Relaxed surfaces of SrTiO3 (Pm-3m)

Miller indices refer to the conventional cell with roughly a = 3.9 Å. A slab's termination, or an adsorbate's site, needn't be the most stable one. Unless it was free, the lattice is the bulk crystal's, which may come from another functional.

A (211) slab (21 O, 7 Sr and 7 Ti atoms), relaxed in r2SCAN+rVV10+U:
35
Lattice="5.5163 0 0 0 6.756 0 0 0 26.5469" pbc="T T F"
O 5.38 6.652 7.336
Sr 5.436 2.046 8.448
Ti 5.47 5.536 8.641
O 2.635 1.964 8.661
O 4.159 4.334 9.141
O 1.453 4.555 9.063
Ti 2.677 3.252 9.881
O 5.43 6.741 10.05
Sr 2.683 6.705 10.218
O 4.007 2.219 10.937
O 1.191 2.326 10.853
Ti 5.423 1.179 11.69
O 2.681 4.545 11.657
Sr 5.423 4.466 11.742
O 1.308 0.037 12.456
O 4.084 6.755 12.481
Sr 2.669 2.252 13.273
O 5.438 2.252 13.273
Ti 2.681 5.63 13.273
O 1.308 4.467 14.09
O 4.084 4.505 14.066
Sr 5.423 0.038 14.805
Ti 5.423 3.325 14.857
O 2.681 6.715 14.89
O 4.007 2.285 15.61
O 1.191 2.178 15.694
Sr 2.683 4.555 16.329
O 5.43 4.519 16.497
Ti 2.677 1.252 16.666
O 4.159 0.17 17.406
O 1.453 6.705 17.484
O 2.635 2.54 17.886
Ti 5.47 5.724 17.906
Sr 5.436 2.458 18.099
O 5.38 4.608 19.211

A (210) slab (36 O, 12 Sr and 12 Ti atoms), relaxed in r2SCAN+rVV10+U:
60
Lattice="7.8012 0 0 0 8.722 0 0 0 25.8664" pbc="T T F"
O 6.707 7.155 7.227
O 1.162 0.229 7.828
Sr 7.677 5.035 7.767
O 3.961 8.147 8.329
O 1.896 3.421 8.575
Ti 5.743 7.616 8.577
O 6.038 3.369 8.674
Ti 2.152 7.862 8.68
O 1.636 6.108 9.144
Sr 4.029 1.872 9.404
Sr 0.162 1.761 9.457
O 5.947 6.119 9.611
O 6.177 0.133 9.914
Ti 2.023 4.337 10.074
Ti 5.901 4.255 10.254
O 0.063 4.331 10.413
O 3.932 4.417 10.359
O 2.005 8.552 10.376
O 2.086 2.591 11.12
Sr 0.07 6.911 11.245
O 5.825 2.608 11.252
Sr 4 6.89 11.339
O 4.003 0.753 11.908
O 0.093 0.881 12.025
Ti 2.066 0.941 12.069
Ti 5.943 0.876 12.089
O 2.004 5.392 12.071
O 5.969 5.169 12.166
O 5.95 7.782 12.739
Sr 0.083 3.484 12.915
Sr 3.984 3.494 12.951
O 2.049 7.917 13.128
O 2.068 1.808 13.701
O 5.905 1.585 13.795
Ti 5.967 6.036 13.797
Ti 2.042 6.102 13.778
O 3.994 6.096 13.842
O 0.103 6.225 13.959
Sr 0.099 0.088 14.527
Sr 3.971 0.067 14.622
O 1.924 4.37 14.614
O 5.986 4.387 14.747
O 0.031 2.56 15.507
O 3.963 2.647 15.453
O 5.905 7.148 15.491
Ti 2 2.723 15.613
Ti 5.924 2.641 15.793
O 2.276 6.845 15.953
O 2.046 0.859 16.255
Sr 4.062 5.217 16.41
Sr 0.128 5.106 16.462
O 5.537 0.87 16.722
O 2.137 3.609 17.193
Ti 6.052 7.838 17.186
O 5.797 3.556 17.291
Ti 1.842 8.084 17.289
O 0.061 7.552 17.537
O 5.063 6.749 18.039
Sr 3.776 1.942 18.1
O 2.806 8.544 18.64

A (110) slab (18 O, 6 Sr and 6 Ti atoms), relaxed in r2SCAN+rVV10+U:
30
Lattice="3.9006 0 0 0 5.5163 0 0 0 31.9489" pbc="T T F"
O 1.95 1.627 8.047
O 0 5.336 8.974
Ti 1.95 0.225 9.091
Sr 0 2.791 9.061
O 1.95 3.903 10.27
O 1.95 1.149 10.656
O 0 2.708 11.821
Ti 1.95 2.839 11.802
Sr 0 0.026 11.883
O 1.95 4.22 13.081
O 1.95 1.46 13.342
Ti 1.95 0.066 14.608
Sr 0 2.794 14.574
O 0 5.472 14.594
O 1.95 3.993 15.858
O 1.95 1.235 16.091
Ti 1.95 2.825 17.341
Sr 0 0.035 17.375
O 0 2.714 17.355
O 1.95 4.218 18.606
O 1.95 1.462 18.868
Ti 1.95 0.08 20.147
Sr 0 2.784 20.066
O 0 5.467 20.128
O 1.95 3.907 21.293
O 1.95 1.145 21.679
Sr 0 0.033 22.888
Ti 1.95 2.983 22.857
O 0 2.578 22.975
O 1.95 4.385 23.901
